Relaxed surfaces of MnCuO2 (C2/m)

Miller indices refer to the conventional cell with roughly a = 5.6 Å, b = 2.9 Å, c = 5.9 Å, beta = 104.0°. A slab's termination, or an adsorbate's site, needn't be the most stable one. Unless it was free, the lattice is the bulk crystal's, which may come from another functional.

A (001) slab with H2O added as an adsorbate (Cu8H2Mn8O17), relaxed in r2SCAN+U with the first 10 atoms held:
35
Lattice="5.7896 0 0 -2.865 5.6176 0 0 0 25.6709" pbc="T T F"
Cu -0.251 0.512 6.766
Cu 3.113 0.512 6.769
O 1.465 4.667 7.313
O -1.425 5.021 7.549
O -0.011 2.109 7.795
O 2.884 2.116 7.795
Mn 2.905 4.161 8.548
Mn 0.006 4.169 8.554
Mn 1.429 1.432 8.893
Mn 4.324 1.512 8.959
O -1.447 3.517 9.698
O 1.443 3.498 9.687
O -0.038 0.578 9.833
O 2.884 0.585 9.841
Cu -1.447 3.64 11.516
Cu 1.399 3.574 11.515
Cu -0.045 0.571 11.651
Cu 2.84 0.576 11.662
O 1.373 3.48 13.342
O -1.477 3.577 13.331
O -0.064 0.726 13.465
O 2.816 0.729 13.485
Mn 2.839 2.748 14.333
Mn -0.111 2.77 14.388
Mn -1.499 5.5 14.513
Mn 1.419 5.538 14.474
O 2.836 4.686 15.416
O 1.32 1.901 15.458
O 4.233 2.113 15.483
O 0.006 4.73 15.535
H 1.298 2.044 16.416
Cu 3.543 3.014 16.962
Cu 1.005 4.338 17.036
O 2.357 3.788 18.188
H 2.089 3.244 18.932
